Relaxed surfaces of Y6Ni23 (Fm-3m)

Miller indices refer to the conventional cell with roughly a = 11.7 Å. A slab's termination, or an adsorbate's site, needn't be the most stable one. Unless it was free, the lattice is the bulk crystal's, which may come from another functional.

A (100) slab (46 Ni and 12 Y atoms, net moment 17.5 μB), relaxed in r2SCAN with the first 24 atoms held:
58
Lattice="8.2651 0 0 0 8.2651 0 0 0 25.5484" pbc="T T F"
Ni 2.066 2.066 10.572
Ni 6.199 2.066 10.572
Ni 2.066 6.199 10.572
Ni 6.199 6.199 10.572
Y 4.133 4.133 10.936
Ni 4.133 1.225 11.439
Ni 1.225 4.133 11.439
Ni 7.04 4.133 11.439
Ni 4.133 7.04 11.439
Ni 2.037 0 12.054
Ni 6.228 0 12.054
Ni 0 2.037 12.054
Ni 0 6.228 12.054
Ni 0 0 13.494
Ni 4.133 0 13.494
Y 2.323 2.323 13.494
Y 5.942 2.323 13.494
Ni 0 4.133 13.494
Y 2.323 5.942 13.494
Y 5.942 5.942 13.494
Ni 2.037 0 14.935
Ni 6.228 0 14.935
Ni 0 2.037 14.935
Ni 0 6.228 14.935
Y 1.987 1.987 7.596
Y 6.278 1.987 7.596
Y 1.987 6.278 7.596
Y 6.278 6.278 7.596
Ni 4.133 0 7.687
Ni 0 4.133 7.687
Ni 4.133 4.133 8.029
Ni 4.133 2.027 9.151
Ni 2.027 4.133 9.151
Ni 6.238 4.133 9.151
Ni 4.133 6.238 9.151
Ni 2.872 0 9.685
Ni 5.393 0 9.685
Ni 0 2.872 9.685
Ni 0 5.393 9.685
Y 0 0 10.095
Ni 4.133 1.242 15.519
Ni 1.242 4.133 15.519
Ni 7.023 4.133 15.519
Ni 4.133 7.023 15.519
Y 4.133 4.133 15.88
Ni 2.053 2.053 16.49
Ni 6.212 2.053 16.49
Ni 2.053 6.212 16.49
Ni 6.212 6.212 16.49
Y 0 0 17.024
Ni 2.953 0 17.193
Ni 5.312 0 17.193
Ni 0 2.953 17.193
Ni 0 5.312 17.193
Ni 4.133 2.15 17.704
Ni 2.15 4.133 17.704
Ni 6.115 4.133 17.704
Ni 4.133 6.115 17.704

A (111) slab (46 Ni and 12 Y atoms, net moment 14.4 μB), relaxed in r2SCAN with the first 22 atoms held:
58
Lattice="8.2651 0 0 -4.1326 7.1578 0 0 0 28.4896" pbc="T T F"
Ni 0 2.386 11.904
Ni 4.133 2.386 11.904
Ni -2.066 5.965 11.904
Ni 2.066 5.965 11.904
Ni 0 0 12.09
Ni 2.096 1.21 12.735
Ni 6.169 1.21 12.735
Ni 4.133 4.738 12.735
Y -1.809 3.727 13.801
Y 1.809 3.727 13.801
Y 0 6.861 13.801
Ni 0 1.415 14.091
Ni -2.907 6.45 14.091
Ni 2.907 6.45 14.091
Ni 4.133 2.386 14.398
Ni 2.066 1.193 15.278
Ni 6.199 1.193 15.278
Ni 4.133 4.772 15.278
Ni 0 0 16.158
Ni 4.133 0.971 16.465
Ni 2.907 3.093 16.465
Ni 5.358 3.093 16.465
Ni 0 4.772 7.888
Ni 4.133 0.009 8.621
Ni 2.074 3.574 8.621
Ni 6.191 3.574 8.621
Ni 4.133 2.386 9.521
Ni 0 3.331 9.753
Ni -1.248 5.492 9.753
Ni 1.248 5.492 9.753
Y 1.807 1.043 9.972
Y 6.458 1.043 9.972
Y 4.133 5.071 9.972
Ni 4.133 0.045 11.105
Ni 2.105 3.556 11.105
Ni 6.16 3.556 11.105
Ni 0 4.772 11.728
Y 0 2.682 16.712
Y -1.81 5.817 16.712
Y 1.81 5.817 16.712
Ni 2.03 1.172 17.849
Ni 6.235 1.172 17.849
Ni 4.133 4.814 17.849
Ni 4.133 2.386 18.537
Ni 4.133 0.03 18.647
Ni 2.092 3.564 18.647
Ni 6.173 3.564 18.647
Ni 0 4.772 18.742
Ni 0 0 18.756
Ni 0 2.402 19.386
Ni -2.053 5.957 19.386
Ni 2.053 5.957 19.386
Y 2.205 1.273 20.514
Y 6.06 1.273 20.514
Y 4.133 4.612 20.514
Ni -1.193 4.083 20.721
Ni 1.193 4.083 20.721
Ni 0 6.15 20.721

A (110) slab (69 Ni and 18 Y atoms, net moment 22 μB), relaxed in r2SCAN with the first 29 atoms held:
87
Lattice="8.2651 0 0 0 11.6886 0 0 0 26.4724" pbc="T T F"
Ni 4.133 3.789 11.783
Ni 4.133 7.9 11.783
Y 1.809 0 12.367
Y 6.456 0 12.367
Ni 2.066 2.922 12.624
Ni 6.199 2.922 12.624
Ni 0 4.404 12.594
Ni 0 7.285 12.594
Ni 2.066 8.766 12.624
Ni 6.199 8.766 12.624
Ni 4.133 1.44 12.653
Ni 4.133 10.248 12.653
Y 2.323 5.844 12.881
Y 5.942 5.844 12.881
Ni 0 2.056 13.465
Ni 0 9.633 13.465
Ni 0 0 14.69
Ni 4.133 0 14.69
Ni 2.096 1.44 14.69
Ni 6.169 1.44 14.69
Y 4.133 3.286 14.69
Ni 1.225 3.789 14.69
Ni 7.04 3.789 14.69
Ni 0 5.844 14.69
Ni 1.225 7.9 14.69
Ni 7.04 7.9 14.69
Y 4.133 8.403 14.69
Ni 2.096 10.248 14.69
Ni 6.169 10.248 14.69
Ni 0 2.18 7.803
Ni 0 9.509 7.803
Y 2.258 5.844 8.22
Y 6.007 5.844 8.22
Y 1.875 0 8.499
Y 6.39 0 8.499
Ni 4.133 1.625 8.586
Ni 2.019 2.924 8.572
Ni 6.246 2.924 8.572
Ni 2.019 8.765 8.572
Ni 6.246 8.765 8.572
Ni 4.133 10.063 8.586
Ni 0 4.385 8.786
Ni 0 7.304 8.786
Ni 4.133 3.851 9.303
Ni 4.133 7.838 9.303
Ni 4.133 0 10.438
Ni 4.133 5.844 10.547
Ni 2.897 2.056 10.576
Ni 5.368 2.056 10.576
Y 0 2.457 10.584
Ni 2.037 4.442 10.561
Ni 6.228 4.442 10.561
Ni 0 5.844 10.643
Ni 2.037 7.246 10.561
Ni 6.228 7.246 10.561
Y 0 9.232 10.584
Ni 2.897 9.633 10.576
Ni 5.368 9.633 10.576
Ni 0 2.031 15.953
Ni 0 9.658 15.953
Y 2.339 5.844 16.371
Y 5.926 5.844 16.371
Ni 4.133 1.464 16.731
Ni 4.133 10.225 16.731
Ni 2.042 2.937 16.775
Ni 6.223 2.937 16.775
Ni 0 4.37 16.753
Ni 0 7.319 16.753
Ni 2.042 8.751 16.775
Ni 6.223 8.751 16.775
Y 1.8 0 17.09
Y 6.465 0 17.09
Ni 4.133 3.811 17.621
Ni 4.133 7.878 17.621
Ni 2.05 4.562 18.634
Ni 6.215 4.562 18.634
Ni 0 5.844 18.616
Ni 2.05 7.127 18.634
Ni 6.215 7.127 18.634
Ni 4.133 5.844 18.742
Ni 4.133 0 18.755
Ni 2.936 2.1 18.76
Ni 5.329 2.1 18.76
Ni 2.936 9.588 18.76
Ni 5.329 9.588 18.76
Y 0 2.751 18.89
Y 0 8.938 18.89

A (311) slab (69 Ni and 18 Y atoms, net moment 24 μB), relaxed in r2SCAN with the first 34 atoms held:
87
Lattice="8.2651 0 0 -4.1326 13.7061 0 0 0 25.7123" pbc="T T F"
Ni 0 3.506 11.014
Ni 4.133 2.51 11.225
Ni 4.133 7.983 11.209
Ni -2.037 9.354 11.174
Ni 2.037 9.354 11.174
Ni 4.133 0 11.634
Ni -2.066 6.853 11.634
Ni 2.066 6.853 11.634
Ni 0 11.196 12.043
Ni 2.096 4.352 12.093
Ni 6.169 4.352 12.093
Ni 0 5.723 12.059
Ni 4.133 10.2 12.253
Y 1.809 1.637 12.405
Y 6.456 1.637 12.405
Y 0 8.567 12.843
Ni 4.133 6.195 12.962
Ni 2.907 8.353 13.298
Ni 5.358 8.353 13.298
Ni 0 3.738 13.396
Ni 4.133 3.738 13.396
Ni -2.066 10.591 13.396
Ni 2.066 10.591 13.396
Ni -1.225 12.83 13.493
Ni 1.225 12.83 13.493
Ni 4.133 1.282 13.83
Y 4.133 12.615 13.948
Y 1.809 5.84 14.386
Y 6.456 5.84 14.386
Ni 0 10.982 14.538
Ni 0 1.753 14.733
Ni 2.096 3.124 14.699
Ni 6.169 3.124 14.699
Ni 4.133 9.986 14.749
Ni 4.133 0.494 7.742
Ni 2.107 1.874 7.8
Ni 6.158 1.874 7.8
Ni 0 8.874 8.03
Ni 0 6.383 8.198
Ni -2.089 13.073 8.18
Ni 2.089 13.073 8.18
Ni 4.133 11.887 8.544
Ni 0 3.764 8.613
Ni 4.133 2.644 8.804
Ni -1.931 10.708 8.762
Ni 1.931 10.708 8.762
Y -2.29 7.917 8.907
Y 2.29 7.917 8.907
Y 0 1.017 9.264
Ni 0 12.324 9.28
Ni 2.903 0.84 9.798
Ni 5.362 0.84 9.798
Ni 2.027 3.119 9.805
Ni 6.238 3.119 9.805
Ni 4.133 9.951 9.805
Ni -1.23 5.373 9.966
Ni 1.23 5.373 9.966
Ni 0 10.004 10.003
Y 4.133 5.117 10.327
Ni 0 7.544 10.364
Y -2.34 12.091 10.9
Y 2.34 12.091 10.9
Ni 4.133 7.493 15.143
Ni 2.08 0.632 15.18
Ni 6.185 0.632 15.18
Ni 4.133 4.939 15.531
Ni -2.091 11.83 15.536
Ni 2.091 11.83 15.536
Ni 0 13.216 15.626
Ni 0 3.93 15.787
Y -1.798 9.169 16.047
Y 1.798 9.169 16.047
Ni 4.133 13.697 16.422
Y 4.133 2.26 16.51
Ni 1.218 2.11 16.798
Ni 7.047 2.11 16.798
Ni 2.11 4.351 16.829
Ni 6.155 4.351 16.829
Ni 4.133 11.24 16.761
Ni 0 11.267 16.897
Ni 2.891 6.603 16.964
Ni 5.374 6.603 16.964
Ni 4.133 8.794 17.108
Y 0 5.853 17.605
Y -2.013 13.009 17.793
Y 2.013 13.009 17.793
Ni 4.133 4.808 17.877
